Relaxed crystal structures

ZrWMoO8 (P3m1), relaxed in r2SCAN+D4:
{"group": "P3m1", "cell": {"a": 5.893, "c": 5.896}, "sites": [["Zr", "1a", 0, 0, 0], ["W", "1b", "1/3", "2/3", 0.2994], ["Mo", "1c", "2/3", "1/3", 0.7025], ["O", "1b", "1/3", "2/3", 0.5911], ["O", "1c", "2/3", "1/3", 0.414], ["O", "3d", 0.167, 0.833, 0.201], ["O", "3d", 0.832, 0.168, 0.8014]]}

MoO2Cl2 (Cmc21), relaxed in r2SCAN+D4:
{"group": "Cmc2_1", "cell": {"a": 13.892, "b": 5.46, "c": 5.497}, "sites": [["Mo", "4a", 0, 0.2572, 0.25], ["O", "4a", 0, 0.5295, 0.4089], ["O", "4a", 0, 0.0442, 0.4802], ["Cl", "8b", 0.1605, 0.2412, 0.1558]]}

Hg2MoO4 (I222), relaxed in r2SCAN+D4:
{"group": "I222", "cell": {"a": 4.227, "b": 7.27, "c": 8.238}, "sites": [["Hg", "4i", 0, 0, 0.3447], ["Mo", "2b", 0.5, 0, 0], ["O", "8k", 0.2343, 0.3595, 0.3715]]}

MoO3 (P21/m), relaxed in vdW-DF-cx:
{"group": "P2_1/m", "cell": {"a": 3.894, "b": 3.695, "c": 7.396, "beta": 103.22}, "sites": [["Mo", "2e", 0.1588, 0.25, 0.201], ["O", "2e", 0.2203, 0.25, 0.4332], ["O", "2e", 0.5937, 0.25, 0.1697], ["O", "2e", 0.9458, 0.25, 0.8725]]}

Mo2TeO8 (P-3m1), relaxed in r2SCAN+D4:
{"group": "P-3m1", "cell": {"a": 5.973, "c": 5.695}, "sites": [["Mo", "2d", "1/3", "2/3", 0.309], ["Te", "1a", 0, 0, 0], ["O", "2d", "1/3", "2/3", 0.607], ["O", "6i", 0.1686, 0.8314, 0.2121]]}

Mo2PoO8 (P-3m1), relaxed in r2SCAN+D4:
{"group": "P-3m1", "cell": {"a": 6.162, "c": 5.123}, "sites": [["Mo", "2d", "1/3", "2/3", 0.3349], ["Po", "1a", 0, 0, 0], ["O", "2d", "1/3", "2/3", 0.6665], ["O", "6i", 0.1728, 0.8272, 0.2347]]}

MoPoO4(SeO3) (P3m1), relaxed in r2SCAN+D4:
{"group": "P3m1", "cell": {"a": 6.005, "c": 4.751}, "sites": [["Mo", "1a", 0, 0, 0], ["Po", "1b", "1/3", "2/3", 0.3984], ["Se", "1c", "2/3", "1/3", 0.4482], ["O", "1a", 0, 0, 0.6435], ["O", "3d", 0.1645, 0.8355, 0.1154], ["O", "3d", 0.5229, 0.4771, 0.6201]]}

MoPoO4(TeO3) (P3m1), relaxed in r2SCAN+D4:
{"group": "P3m1", "cell": {"a": 6.113, "c": 4.764}, "sites": [["Mo", "1a", 0, 0, 0], ["Po", "1b", "1/3", "2/3", 0.4008], ["Te", "1c", "2/3", "1/3", 0.4179], ["O", "1a", 0, 0, 0.6435], ["O", "3d", 0.1608, 0.8392, 0.1189], ["O", "3d", 0.5151, 0.4849, 0.6213]]}

Mo2PoO8 (P-3m1), relaxed in r2SCAN+D4:
{"group": "P-3m1", "cell": {"a": 6.34, "c": 4.587}, "sites": [["Mo", "2d", "1/3", "2/3", 0.1645], ["Po", "1a", 0, 0, 0], ["O", "2d", "1/3", "2/3", 0.7939], ["O", "6i", 0.1737, 0.8263, 0.2559]]}

Mo2PoO8 (P3m1), relaxed in r2SCAN+D4:
{"group": "P3m1", "cell": {"a": 6.218, "c": 4.741}, "sites": [["Po", "1a", 0, 0, 0], ["Mo", "1b", "1/3", "2/3", 0.3579], ["Mo", "1c", "2/3", "1/3", 0.8531], ["O", "1b", "1/3", "2/3", 0.7168], ["O", "1c", "2/3", "1/3", 0.2112], ["O", "3d", 0.1748, 0.8252, 0.2452], ["O", "3d", 0.8268, 0.1732, 0.7455]]}

BiMoO4(IO3) (P3), relaxed in vdW-DF-cx:
{"group": "P3", "cell": {"a": 6.23, "c": 4.622}, "sites": [["Bi", "1a", 0, 0, 0], ["Mo", "1b", "1/3", "2/3", 0.3606], ["I", "1c", "2/3", "1/3", 0.946], ["O", "1b", "1/3", "2/3", 0.73], ["O", "3d", 0.2787, 0.3659, 0.2453], ["O", "3d", 0.7608, 0.6223, 0.7487]]}

MoTeSO8 (P3m1), relaxed in r2SCAN+D4:
{"group": "P3m1", "cell": {"a": 5.837, "c": 4.796}, "sites": [["Mo", "1a", 0, 0, 0], ["Te", "1b", "1/3", "2/3", 0.3568], ["S", "1c", "2/3", "1/3", 0.4768], ["O", "1a", 0, 0, 0.6501], ["O", "1c", "2/3", "1/3", 0.1771], ["O", "3d", 0.1714, 0.8286, 0.1079], ["O", "3d", 0.5295, 0.4705, 0.5952]]}

MoPoO4(SO4) (P3m1), relaxed in r2SCAN+D4:
{"group": "P3m1", "cell": {"a": 5.903, "c": 4.841}, "sites": [["Mo", "1a", 0, 0, 0], ["Po", "1b", "1/3", "2/3", 0.3793], ["S", "1c", "2/3", "1/3", 0.4937], ["O", "1a", 0, 0, 0.651], ["O", "1c", "2/3", "1/3", 0.1973], ["O", "3d", 0.1676, 0.8324, 0.1106], ["O", "3d", 0.5311, 0.4689, 0.612]]}

MoPoO4(SO4) (P3m1), relaxed in r2SCAN:
{"group": "P3m1", "cell": {"a": 5.912, "c": 4.981}, "sites": [["Mo", "1a", 0, 0, 0], ["Po", "1b", "1/3", "2/3", 0.3699], ["S", "1c", "2/3", "1/3", 0.4847], ["O", "1a", 0, 0, 0.6612], ["O", "1c", "2/3", "1/3", 0.1965], ["O", "3d", 0.1673, 0.8327, 0.1095], ["O", "3d", 0.5311, 0.4689, 0.5993]]}
